Relaxed structures from a DFT study of O at the Σ3 (110) twist grain boundary in bcc Mo

They can include metastable forms and reference structures, such as a clean host or a free molecule. Learned potentials proposed many of the starting structures, and made any amorphous part.

A periodic cell (Mo156O), relaxed in r2SCAN with the first 24 atoms held:
157
Lattice="7.7178 5.4573 0 -7.7178 5.4573 0 -1.2939 -1.0299 29.1011" pbc="T T T"
Mo -3.859 4.106 0.008
Mo 3.859 4.106 0.008
Mo -3.859 6.834 0.008
Mo 3.859 6.834 0.008
Mo -1.278 2.285 0.075
Mo 1.276 3.164 0.08
Mo -1.278 5.014 0.075
Mo 6.44 5.014 0.075
Mo -6.442 5.892 0.08
Mo 1.276 5.893 0.08
Mo -1.278 7.742 0.075
Mo 1.276 8.621 0.08
Mo -3.873 1.317 26.81
Mo 1.288 2.204 26.816
Mo -3.873 4.046 26.81
Mo 3.845 4.046 26.81
Mo -6.43 4.932 26.816
Mo 1.288 4.933 26.816
Mo -3.873 6.774 26.81
Mo 1.288 7.661 26.816
Mo -1.293 0.379 26.88
Mo -1.293 3.108 26.88
Mo -1.293 5.836 26.88
Mo -1.293 8.565 26.88
Mo -0.008 1.373 2.284
Mo 2.567 2.287 2.268
Mo -2.582 3.192 2.267
Mo -0.009 4.101 2.28
Mo -5.152 5.016 2.267
Mo 2.566 5.015 2.269
Mo -2.583 5.92 2.267
Mo 5.135 5.92 2.268
Mo -0.008 6.831 2.28
Mo 2.565 7.744 2.269
Mo -2.581 8.65 2.268
Mo -0.01 9.558 2.28
Mo -1.305 2.295 4.491
Mo 1.269 3.2 4.494
Mo -3.877 4.111 4.484
Mo 3.841 4.113 4.489
Mo -1.304 5.027 4.49
Mo 6.413 5.026 4.494
Mo -6.449 5.928 4.491
Mo 1.269 5.928 4.491
Mo -3.876 6.843 4.484
Mo 3.844 6.843 4.484
Mo -1.306 7.754 4.493
Mo 1.27 8.658 4.492
Mo -0.026 1.398 6.718
Mo 2.548 2.309 6.717
Mo -2.601 3.213 6.708
Mo -0.02 4.127 6.716
Mo -5.173 5.033 6.714
Mo 2.55 5.036 6.716
Mo -2.604 5.941 6.707
Mo 5.115 5.941 6.718
Mo -0.026 6.855 6.72
Mo 2.538 7.748 6.709
Mo -2.598 8.678 6.718
Mo -0.029 9.579 6.725
Mo -1.316 2.318 8.941
Mo 1.261 3.237 8.942
Mo -3.925 4.091 8.894
Mo -1.313 5.042 8.925
Mo -6.469 5.953 8.941
Mo -3.901 6.874 8.926
Mo 3.824 6.862 8.949
Mo -1.324 7.778 8.95
Mo 1.244 8.682 8.95
Mo 3.832 4.141 8.964
Mo 6.405 5.056 8.952
Mo 1.256 5.966 8.961
Mo -2.721 5.817 10.986
Mo -0.021 1.455 11.161
Mo 2.545 2.346 11.172
Mo -2.609 3.234 11.161
Mo -0.019 4.162 11.161
Mo -5.195 5.064 11.157
Mo 2.541 5.071 11.194
Mo 5.105 5.976 11.167
Mo -0.017 6.899 11.201
Mo 2.534 7.794 11.175
Mo -2.596 8.756 11.186
Mo -0.03 9.644 11.189
O -1.882 6.884 12.43
Mo -1.288 2.469 13.391
Mo 1.272 3.272 13.397
Mo -3.877 4.123 13.434
Mo -1.269 5.122 13.398
Mo 6.438 5.285 13.409
Mo -6.423 6.031 13.4
Mo 1.278 6.019 13.427
Mo 3.84 6.878 13.446
Mo 1.304 8.776 13.411
Mo 3.819 4.163 13.453
Mo -3.861 6.869 13.458
Mo -1.222 8.264 13.693
Mo 0.012 1.298 15.708
Mo -2.567 2.161 15.741
Mo 0.019 4.036 15.709
Mo -2.553 4.882 15.731
Mo 5.157 4.891 15.747
Mo -5.107 5.791 15.738
Mo -5.12 3.057 15.773
Mo 2.579 3.057 15.763
Mo 2.6 5.782 15.782
Mo 0.037 6.729 15.751
Mo -2.574 7.617 15.803
Mo 0.044 9.496 15.783
Mo -1.276 0.367 17.967
Mo 1.298 2.181 17.955
Mo -1.273 3.085 17.957
Mo -3.843 3.991 17.962
Mo 3.875 3.989 17.97
Mo -6.42 4.915 17.964
Mo 1.303 4.904 17.974
Mo -1.27 5.811 17.967
Mo -3.843 6.711 17.967
Mo 3.878 6.718 17.968
Mo 1.302 7.636 17.976
Mo -1.272 8.549 17.98
Mo 0.007 1.279 20.177
Mo -2.561 2.19 20.182
Mo -5.134 3.091 20.178
Mo 2.582 3.091 20.179
Mo 0.009 4.003 20.174
Mo -2.56 4.914 20.182
Mo 5.157 4.916 20.184
Mo -5.135 5.822 20.178
Mo 2.584 5.821 20.181
Mo 0.008 6.732 20.179
Mo -2.561 7.645 20.187
Mo 0.012 9.465 20.181
Mo -1.28 0.375 22.411
Mo -3.853 1.287 22.406
Mo 1.288 2.19 22.406
Mo -1.282 3.103 22.412
Mo -3.854 4.016 22.405
Mo 3.864 4.015 22.407
Mo -6.43 4.918 22.405
Mo 1.288 4.918 22.407
Mo -1.282 5.83 22.412
Mo -3.854 6.743 22.406
Mo 1.288 7.647 22.406
Mo -1.282 8.56 22.413
Mo -0.003 1.295 24.624
Mo -2.571 2.198 24.623
Mo -5.147 3.113 24.612
Mo 2.57 3.112 24.613
Mo -7.72 4.024 24.625
Mo -0.003 4.024 24.623
Mo -2.571 4.927 24.624
Mo 5.146 4.926 24.624
Mo -5.146 5.841 24.612
Mo 2.57 5.84 24.613
Mo -0.002 6.753 24.624
Mo -2.57 7.655 24.624

A periodic cell (Mo156O), relaxed in r2SCAN with the first 24 atoms held:
157
Lattice="7.7178 5.4573 0 -7.7178 5.4573 0 -1.2939 -1.0299 29.1011" pbc="T T T"
Mo -3.859 4.106 0.008
Mo 3.859 4.106 0.008
Mo -3.859 6.834 0.008
Mo 3.859 6.834 0.008
Mo -1.278 2.285 0.075
Mo 1.276 3.164 0.08
Mo -1.278 5.014 0.075
Mo 6.44 5.014 0.075
Mo -6.442 5.892 0.08
Mo 1.276 5.893 0.08
Mo -1.278 7.742 0.075
Mo 1.276 8.621 0.08
Mo -3.873 1.317 26.81
Mo 1.288 2.204 26.816
Mo -3.873 4.046 26.81
Mo 3.845 4.046 26.81
Mo -6.43 4.932 26.816
Mo 1.288 4.933 26.816
Mo -3.873 6.774 26.81
Mo 1.288 7.661 26.816
Mo -1.293 0.379 26.88
Mo -1.293 3.108 26.88
Mo -1.293 5.836 26.88
Mo -1.293 8.565 26.88
Mo 0 1.364 2.283
Mo 2.575 2.279 2.269
Mo -2.574 3.183 2.269
Mo 0 4.093 2.282
Mo -5.143 5.007 2.27
Mo 2.574 5.007 2.271
Mo -2.574 5.911 2.269
Mo 5.143 5.912 2.269
Mo 0 6.822 2.283
Mo 2.575 7.736 2.269
Mo -2.573 8.641 2.271
Mo -0.001 9.55 2.283
Mo -1.288 2.28 4.496
Mo 1.287 3.183 4.496
Mo -3.859 4.097 4.49
Mo 3.859 4.096 4.49
Mo -1.288 5.009 4.496
Mo 6.431 5.009 4.497
Mo -6.43 5.913 4.495
Mo 1.288 5.913 4.495
Mo -3.858 6.826 4.49
Mo 3.859 6.825 4.489
Mo -1.288 7.737 4.495
Mo 1.288 8.641 4.495
Mo 0 1.37 6.724
Mo 2.575 2.279 6.721
Mo -2.576 3.189 6.72
Mo 0.001 4.1 6.721
Mo -5.143 5.008 6.722
Mo 2.575 5.008 6.721
Mo -2.575 5.919 6.721
Mo 5.14 5.918 6.72
Mo -0.001 6.827 6.723
Mo 2.573 7.736 6.723
Mo -2.576 8.647 6.721
Mo -0.002 9.555 6.721
Mo -1.288 2.284 8.945
Mo 1.288 3.189 8.948
Mo -1.29 5.008 8.95
Mo 6.428 5.012 8.949
Mo -6.433 5.918 8.944
Mo 1.286 5.917 8.949
Mo 1.289 8.65 8.949
Mo -3.861 4.1 8.954
Mo 3.858 4.1 8.952
Mo -3.861 6.827 8.954
Mo 3.86 6.83 8.953
Mo -1.288 7.741 8.95
Mo 0 1.376 11.159
Mo 2.574 2.283 11.173
Mo -2.591 3.189 11.185
Mo 0.006 4.098 11.155
Mo -5.134 5.013 11.19
Mo 2.572 5.014 11.178
Mo -2.574 5.921 11.166
Mo 5.14 5.919 11.173
Mo 0 6.833 11.158
Mo 2.569 7.738 11.168
Mo -2.576 8.645 11.177
Mo -0.007 9.569 11.159
Mo -1.24 4.995 13.319
Mo 1.232 8.666 13.329
Mo -1.277 2.292 13.375
Mo 1.287 3.184 13.368
Mo -3.863 4.093 13.415
Mo 3.857 4.086 13.434
Mo 6.431 5.032 13.363
Mo -6.441 5.93 13.391
Mo 1.289 5.931 13.398
Mo -3.848 6.83 13.425
Mo 3.854 6.804 13.419
Mo -1.296 7.738 13.388
Mo -0.017 6.785 15.627
Mo -0.023 1.309 15.689
Mo -2.589 2.18 15.743
Mo 2.553 3.044 15.749
O -3.899 4.048 15.682
Mo 0.035 4.009 15.69
Mo 5.144 4.971 15.748
Mo -2.318 5.23 15.693
Mo -5.142 5.826 15.743
Mo 2.321 8.212 15.653
Mo -0.056 9.534 15.686
Mo 2.592 5.7 15.77
Mo -2.617 7.764 15.774
Mo -1.29 3.125 17.932
Mo -6.454 4.917 17.933
Mo -1.301 0.398 17.961
Mo 1.28 2.182 17.957
Mo -3.872 4.02 17.954
Mo 3.849 4.018 17.988
Mo 1.27 4.918 17.96
Mo -1.287 5.859 17.987
Mo 3.842 6.734 17.956
Mo -3.861 6.762 17.964
Mo 1.266 7.642 17.979
Mo -1.29 8.582 17.957
Mo -0.011 1.296 20.156
Mo -2.578 2.21 20.17
Mo -5.146 3.117 20.167
Mo 2.563 3.103 20.174
Mo -0.01 4.018 20.173
Mo -2.587 4.93 20.169
Mo 5.137 4.942 20.174
Mo -5.157 5.837 20.171
Mo 2.563 5.836 20.184
Mo -0.009 6.754 20.186
Mo -2.579 7.669 20.186
Mo -0.01 9.487 20.174
Mo -1.295 0.388 22.409
Mo -3.868 1.302 22.397
Mo 1.275 2.201 22.403
Mo -1.297 3.115 22.402
Mo -3.867 4.027 22.399
Mo 3.851 4.028 22.406
Mo -6.441 4.931 22.395
Mo 1.274 4.928 22.401
Mo -1.293 5.843 22.409
Mo -3.864 6.753 22.398
Mo 1.274 7.661 22.402
Mo -1.294 8.575 22.407
Mo -0.009 1.3 24.619
Mo -2.577 2.205 24.622
Mo -5.154 3.12 24.611
Mo 2.564 3.118 24.608
Mo -7.727 4.031 24.624
Mo -0.009 4.029 24.625
Mo -2.577 4.933 24.621
Mo 5.14 4.934 24.619
Mo -5.154 5.848 24.611
Mo 2.565 5.849 24.613
Mo -0.009 6.758 24.619
Mo -2.578 7.661 24.624

A periodic cell (Mo156O), relaxed in r2SCAN with the first 24 atoms held:
157
Lattice="7.7178 5.4573 0 -7.7178 5.4573 0 -1.2939 -1.0299 29.1011" pbc="T T T"
Mo -3.859 4.106 0.008
Mo 3.859 4.106 0.008
Mo -3.859 6.834 0.008
Mo 3.859 6.834 0.008
Mo -1.278 2.285 0.075
Mo 1.276 3.164 0.08
Mo -1.278 5.014 0.075
Mo 6.44 5.014 0.075
Mo -6.442 5.892 0.08
Mo 1.276 5.893 0.08
Mo -1.278 7.742 0.075
Mo 1.276 8.621 0.08
Mo -3.873 1.317 26.81
Mo 1.288 2.204 26.816
Mo -3.873 4.046 26.81
Mo 3.845 4.046 26.81
Mo -6.43 4.932 26.816
Mo 1.288 4.933 26.816
Mo -3.873 6.774 26.81
Mo 1.288 7.661 26.816
Mo -1.293 0.379 26.88
Mo -1.293 3.108 26.88
Mo -1.293 5.836 26.88
Mo -1.293 8.565 26.88
Mo -0.004 1.35 2.28
Mo 2.571 2.264 2.267
Mo -2.578 3.169 2.266
Mo -0.004 4.079 2.279
Mo -5.148 4.993 2.268
Mo 2.571 4.993 2.268
Mo -2.578 5.898 2.266
Mo 5.14 5.898 2.266
Mo -0.004 6.807 2.28
Mo 2.571 7.722 2.267
Mo -2.577 8.626 2.265
Mo -0.004 9.536 2.28
Mo -1.296 2.253 4.491
Mo 1.278 3.157 4.49
Mo -3.866 4.071 4.484
Mo 3.851 4.071 4.484
Mo -1.297 4.982 4.49
Mo 6.422 4.982 4.489
Mo -6.438 5.886 4.489
Mo 1.279 5.886 4.49
Mo -3.867 6.799 4.484
Mo 3.852 6.8 4.485
Mo -1.297 7.711 4.49
Mo 1.279 8.614 4.49
Mo -0.013 1.33 6.714
Mo 2.561 2.239 6.714
Mo -2.588 3.15 6.714
Mo -0.012 4.059 6.715
Mo -5.156 4.967 6.713
Mo 2.563 4.968 6.714
Mo -2.588 5.878 6.714
Mo 5.129 5.88 6.715
Mo -0.012 6.787 6.715
Mo 2.562 7.697 6.713
Mo -2.588 8.607 6.713
Mo -0.012 9.516 6.713
Mo -1.305 2.234 8.938
Mo 1.266 3.135 8.941
Mo -3.878 4.047 8.944
Mo 3.838 4.053 8.938
Mo -1.307 4.959 8.938
Mo 6.411 4.961 8.938
Mo -6.451 5.865 8.938
Mo 1.269 5.866 8.941
Mo -3.877 6.776 8.94
Mo 3.842 6.781 8.942
Mo -1.306 7.69 8.933
Mo 1.268 8.594 8.94
Mo 2.549 2.221 11.148
Mo -0.019 6.757 11.15
Mo -2.596 8.587 11.144
Mo -0.027 1.303 11.156
Mo -2.594 3.125 11.169
Mo -0.022 4.035 11.158
Mo -5.171 4.947 11.154
Mo 2.555 4.957 11.161
Mo -2.598 5.85 11.154
Mo 5.128 5.863 11.162
Mo 2.555 7.681 11.172
Mo -0.023 9.491 11.152
Mo 3.805 4.069 13.348
Mo -6.471 5.825 13.344
Mo -1.287 7.653 13.307
Mo -1.297 2.207 13.379
Mo 1.252 3.102 13.352
Mo -3.88 4.064 13.426
Mo -1.304 4.93 13.377
Mo 6.408 4.922 13.381
Mo 1.242 5.837 13.383
Mo -3.907 6.759 13.381
Mo 3.842 6.785 13.428
Mo 1.272 8.559 13.362
Mo -2.641 8.202 15.432
Mo 0.006 1.382 15.673
Mo -2.581 2.392 15.744
Mo -5.139 3.215 15.733
Mo 2.549 3.261 15.72
Mo 0.008 4.081 15.68
Mo -2.595 5.045 15.725
Mo 5.125 5.215 15.733
Mo -5.143 5.967 15.705
Mo 2.557 5.971 15.73
Mo -0.008 6.837 15.662
Mo 0.035 9.586 15.665
O -1.976 6.817 16.68
Mo 3.881 4.126 17.935
Mo -6.411 5.015 17.932
Mo -3.852 6.839 17.926
Mo -1.269 8.697 17.943
Mo -1.256 0.46 17.963
Mo 1.315 2.279 17.952
Mo -1.26 3.176 17.965
Mo -3.849 4.102 17.963
Mo 1.322 5.007 17.968
Mo 3.868 6.854 17.969
Mo 1.303 7.747 17.952
Mo -1.15 5.759 18.138
Mo 0.021 1.344 20.171
Mo -2.552 2.257 20.181
Mo -5.132 3.176 20.178
Mo 2.602 3.162 20.171
Mo 0.054 4.028 20.226
Mo -2.554 4.981 20.198
Mo 5.16 4.994 20.171
Mo -5.125 5.905 20.161
Mo 2.597 5.892 20.18
Mo 0.029 6.815 20.195
Mo -2.544 7.72 20.169
Mo 0.015 9.538 20.157
Mo -1.271 0.418 22.409
Mo -3.845 1.335 22.406
Mo 1.308 2.222 22.413
Mo -1.272 3.146 22.419
Mo -3.852 4.064 22.407
Mo 3.877 4.059 22.399
Mo -6.423 4.967 22.405
Mo 1.301 4.965 22.407
Mo -1.27 5.874 22.419
Mo -3.845 6.791 22.402
Mo 1.297 7.698 22.405
Mo -1.276 8.61 22.41
Mo 0.001 1.319 24.625
Mo -2.567 2.221 24.624
Mo -5.141 3.136 24.611
Mo 2.576 3.137 24.612
Mo -7.715 4.047 24.622
Mo 0.004 4.044 24.624
Mo -2.567 4.952 24.626
Mo 5.151 4.951 24.622
Mo -5.141 5.865 24.614
Mo 2.579 5.864 24.615
Mo 0.002 6.777 24.624
Mo -2.566 7.68 24.622

A periodic cell (Mo156O), relaxed in r2SCAN with the first 24 atoms held:
157
Lattice="7.7178 5.4573 0 -7.7178 5.4573 0 -1.2939 -1.0299 29.1011" pbc="T T T"
Mo -3.859 4.106 0.008
Mo 3.859 4.106 0.008
Mo -3.859 6.834 0.008
Mo 3.859 6.834 0.008
Mo -1.278 2.285 0.075
Mo 1.276 3.164 0.08
Mo -1.278 5.014 0.075
Mo 6.44 5.014 0.075
Mo -6.442 5.892 0.08
Mo 1.276 5.893 0.08
Mo -1.278 7.742 0.075
Mo 1.276 8.621 0.08
Mo -3.873 1.317 26.81
Mo 1.288 2.204 26.816
Mo -3.873 4.046 26.81
Mo 3.845 4.046 26.81
Mo -6.43 4.932 26.816
Mo 1.288 4.933 26.816
Mo -3.873 6.774 26.81
Mo 1.288 7.661 26.816
Mo -1.293 0.379 26.88
Mo -1.293 3.108 26.88
Mo -1.293 5.836 26.88
Mo -1.293 8.565 26.88
Mo -0.001 1.329 2.278
Mo 2.573 2.243 2.268
Mo -2.575 3.147 2.266
Mo 0 4.059 2.28
Mo -5.144 4.972 2.267
Mo 2.574 4.972 2.267
Mo -2.575 5.877 2.267
Mo 5.143 5.875 2.266
Mo -0.002 6.786 2.28
Mo 2.574 7.7 2.268
Mo -2.575 8.604 2.265
Mo 0 9.516 2.281
Mo -1.29 2.212 4.489
Mo 1.285 3.116 4.488
Mo -3.861 4.03 4.484
Mo 3.857 4.03 4.485
Mo -1.291 4.94 4.49
Mo 6.428 4.941 4.489
Mo -6.432 5.845 4.492
Mo 1.285 5.846 4.489
Mo -3.86 6.759 4.484
Mo 3.857 6.759 4.484
Mo -1.289 7.671 4.491
Mo 1.285 8.572 4.488
Mo -0.002 1.267 6.714
Mo 2.571 2.177 6.716
Mo -2.58 3.087 6.712
Mo -0.001 3.998 6.712
Mo -5.148 4.905 6.712
Mo 2.569 4.904 6.713
Mo -2.579 5.819 6.714
Mo 5.14 5.818 6.714
Mo -0.003 6.727 6.714
Mo 2.571 7.636 6.714
Mo -2.578 8.548 6.717
Mo -0.003 9.455 6.717
Mo -1.292 2.145 8.929
Mo 1.288 3.054 8.937
Mo -3.869 3.968 8.94
Mo 3.857 3.972 8.942
Mo -1.294 4.877 8.925
Mo 6.425 4.876 8.94
Mo -6.435 5.786 8.942
Mo 1.28 5.785 8.943
Mo -3.864 6.706 8.94
Mo 3.844 6.684 8.93
Mo -1.291 7.612 8.941
Mo 1.28 8.511 8.949
Mo -2.616 2.988 11.107
Mo 0.006 3.921 11.129
Mo -2.579 5.767 11.144
Mo -0.004 1.199 11.153
Mo 2.581 2.13 11.165
Mo -5.147 4.858 11.162
Mo 2.575 4.861 11.175
Mo 5.142 5.758 11.171
Mo -0.011 6.659 11.156
Mo 2.559 7.57 11.174
Mo -2.567 8.499 11.181
Mo 0.007 9.4 11.162
Mo -1.395 4.661 13.169
Mo -1.276 2.077 13.374
Mo 1.295 2.963 13.357
Mo -3.891 3.939 13.4
Mo 3.855 3.976 13.433
Mo 6.451 4.824 13.388
Mo -6.418 5.718 13.379
Mo 1.295 5.686 13.419
Mo -3.833 6.708 13.426
Mo 3.862 6.69 13.423
Mo -1.27 7.619 13.371
Mo 1.293 8.456 13.386
O -0.511 5.646 14.608
Mo 0.048 1.417 15.709
Mo -2.53 2.403 15.737
Mo -5.062 3.3 15.75
Mo 2.623 3.259 15.74
Mo 0.113 4.056 15.737
Mo 5.182 5.148 15.747
Mo -2.511 5.165 15.731
Mo -5.073 5.997 15.736
Mo 0.052 9.65 15.716
Mo 2.645 6.013 15.761
Mo 0.109 7.083 15.848
Mo -2.556 7.904 15.752
Mo -1.22 3.263 17.946
Mo -1.231 0.534 17.961
Mo 1.351 2.331 17.97
Mo -3.788 4.185 17.953
Mo 3.91 4.175 17.973
Mo -6.375 5.082 17.962
Mo 1.343 5.083 17.959
Mo -1.222 5.996 17.976
Mo -3.802 6.901 17.963
Mo 3.921 6.912 17.969
Mo 1.363 7.827 17.996
Mo -1.245 8.743 17.983
Mo 0.043 1.412 20.172
Mo -2.526 2.323 20.177
Mo -5.093 3.236 20.192
Mo 2.617 3.228 20.181
Mo -7.674 4.143 20.182
Mo 0.045 4.136 20.171
Mo -2.523 5.053 20.175
Mo 5.187 5.059 20.183
Mo -5.096 5.953 20.183
Mo 2.618 5.956 20.185
Mo 0.045 6.873 20.183
Mo -2.528 7.78 20.178
Mo -1.259 0.464 22.415
Mo -3.828 1.376 22.408
Mo 1.311 2.279 22.402
Mo -1.258 3.192 22.412
Mo -3.829 4.104 22.404
Mo 3.887 4.105 22.405
Mo -6.408 5.012 22.404
Mo 1.31 5.008 22.403
Mo -1.259 5.919 22.414
Mo -3.831 6.834 22.404
Mo 1.311 7.736 22.404
Mo -1.259 8.651 22.414
Mo 0.009 1.342 24.623
Mo -2.558 2.246 24.624
Mo -5.133 3.161 24.613
Mo 2.584 3.161 24.612
Mo -7.708 4.07 24.624
Mo 0.01 4.069 24.623
Mo -2.557 4.976 24.625
Mo 5.159 4.975 24.623
Mo -5.133 5.89 24.611
Mo 2.584 5.888 24.612
Mo 0.011 6.799 24.624
Mo -2.559 7.704 24.624

A periodic cell (Mo156O), relaxed in r2SCAN with the first 24 atoms held:
157
Lattice="7.7178 5.4573 0 -7.7178 5.4573 0 -1.2939 -1.0299 29.1011" pbc="T T T"
Mo -3.859 4.106 0.008
Mo 3.859 4.106 0.008
Mo -3.859 6.834 0.008
Mo 3.859 6.834 0.008
Mo -1.278 2.285 0.075
Mo 1.276 3.164 0.08
Mo -1.278 5.014 0.075
Mo 6.44 5.014 0.075
Mo -6.442 5.892 0.08
Mo 1.276 5.893 0.08
Mo -1.278 7.742 0.075
Mo 1.276 8.621 0.08
Mo -3.873 1.317 26.81
Mo 1.288 2.204 26.816
Mo -3.873 4.046 26.81
Mo 3.845 4.046 26.81
Mo -6.43 4.932 26.816
Mo 1.288 4.933 26.816
Mo -3.873 6.774 26.81
Mo 1.288 7.661 26.816
Mo -1.293 0.379 26.88
Mo -1.293 3.108 26.88
Mo -1.293 5.836 26.88
Mo -1.293 8.565 26.88
Mo 0.01 1.347 2.28
Mo 2.586 2.263 2.267
Mo -2.563 3.168 2.268
Mo 0.011 4.076 2.28
Mo -5.134 4.99 2.268
Mo 2.585 4.991 2.267
Mo -2.564 5.895 2.268
Mo 5.155 5.896 2.268
Mo 0.01 6.804 2.284
Mo 2.585 7.721 2.268
Mo -2.563 8.623 2.267
Mo 0.011 9.535 2.28
Mo -1.267 2.251 4.491
Mo 1.306 3.152 4.488
Mo -3.839 4.066 4.489
Mo 3.88 4.068 4.484
Mo -1.268 4.978 4.494
Mo 6.45 4.977 4.492
Mo -6.41 5.881 4.491
Mo 1.306 5.883 4.489
Mo -3.84 6.793 4.484
Mo 3.877 6.794 4.483
Mo -1.266 7.708 4.491
Mo 1.306 8.609 4.493
Mo 0.027 1.321 6.72
Mo 2.605 2.235 6.708
Mo -2.549 3.141 6.714
Mo 0.021 4.05 6.715
Mo -5.118 4.956 6.719
Mo 2.603 4.964 6.709
Mo -2.547 5.868 6.716
Mo 5.181 5.885 6.708
Mo 0.027 6.778 6.717
Mo 2.604 7.692 6.719
Mo -2.544 8.6 6.712
Mo 0.031 9.512 6.723
Mo 1.313 3.132 8.923
Mo 3.925 4.083 8.893
Mo -1.262 4.938 8.942
Mo 6.473 4.95 8.948
Mo -6.394 5.853 8.948
Mo 1.317 5.855 8.939
Mo -3.817 6.758 8.927
Mo 3.893 6.77 8.949
Mo -1.25 7.679 8.94
Mo -1.256 2.209 8.961
Mo -3.832 4.033 8.963
Mo 1.312 8.576 8.95
Mo 2.72 2.355 10.988
Mo 0.015 1.275 11.199
Mo -2.54 3.099 11.195
Mo 0.02 4.011 11.16
Mo -5.121 4.873 11.186
Mo 2.609 4.937 11.162
Mo -2.545 5.823 11.173
Mo 5.184 5.833 11.174
Mo 0.019 6.717 11.156
Mo 2.613 7.653 11.164
Mo -2.524 8.564 11.158
Mo 0.031 9.444 11.186
O -5.827 6.741 12.434
Mo -1.274 2.152 13.418
Mo 1.274 3.058 13.398
Mo 3.878 4.032 13.446
Mo -1.269 4.901 13.391
Mo 6.416 4.857 13.404
Mo 1.286 5.714 13.384
Mo -1.293 7.602 13.395
Mo 1.274 8.35 13.393
Mo -3.817 3.988 13.461
Mo -3.852 6.733 13.466
Mo 3.875 6.732 13.454
Mo -6.494 5.366 13.691
Mo -0.048 1.351 15.744
Mo -5.17 3.188 15.744
Mo 2.551 3.183 15.745
Mo -0.022 4.046 15.699
Mo 2.562 5.905 15.749
Mo -0.018 6.784 15.698
Mo -2.618 7.722 15.741
Mo -2.61 2.277 15.78
Mo -2.588 5 15.764
Mo 5.111 5 15.773
Mo -5.146 5.914 15.816
Mo -0.054 9.497 15.775
Mo -1.309 0.43 17.977
Mo 1.261 2.26 17.97
Mo -1.311 3.162 17.972
Mo -3.879 4.076 17.971
Mo 3.838 4.075 17.965
Mo -6.455 4.98 17.98
Mo 1.264 4.985 17.956
Mo -1.303 5.886 17.954
Mo -3.877 6.812 17.973
Mo 3.832 6.808 17.966
Mo 1.268 7.705 17.964
Mo -1.303 8.609 17.965
Mo -0.019 1.335 20.179
Mo -2.591 2.245 20.181
Mo -5.166 3.15 20.182
Mo 2.552 3.153 20.181
Mo -0.02 4.064 20.175
Mo -2.589 4.975 20.179
Mo 5.127 4.976 20.178
Mo -5.165 5.878 20.187
Mo 2.553 5.877 20.181
Mo -0.018 6.788 20.177
Mo -2.589 7.702 20.178
Mo -0.023 9.516 20.181
Mo -1.3 0.413 22.414
Mo -3.872 1.326 22.406
Mo 1.269 2.23 22.404
Mo -1.3 3.143 22.413
Mo -3.871 4.054 22.407
Mo 3.846 4.053 22.405
Mo -6.448 4.957 22.406
Mo 1.269 4.957 22.404
Mo -1.3 5.87 22.414
Mo -3.871 6.783 22.406
Mo 1.268 7.685 22.404
Mo -1.3 8.599 22.413
Mo -0.013 1.314 24.624
Mo -2.581 2.219 24.624
Mo -5.157 3.133 24.613
Mo 2.561 3.133 24.613
Mo -7.731 4.042 24.624
Mo -0.012 4.043 24.624
Mo -2.581 4.948 24.623
Mo 5.137 4.948 24.623
Mo -5.157 5.862 24.613
Mo 2.562 5.862 24.611
Mo -0.012 6.771 24.623
Mo -2.582 7.676 24.623
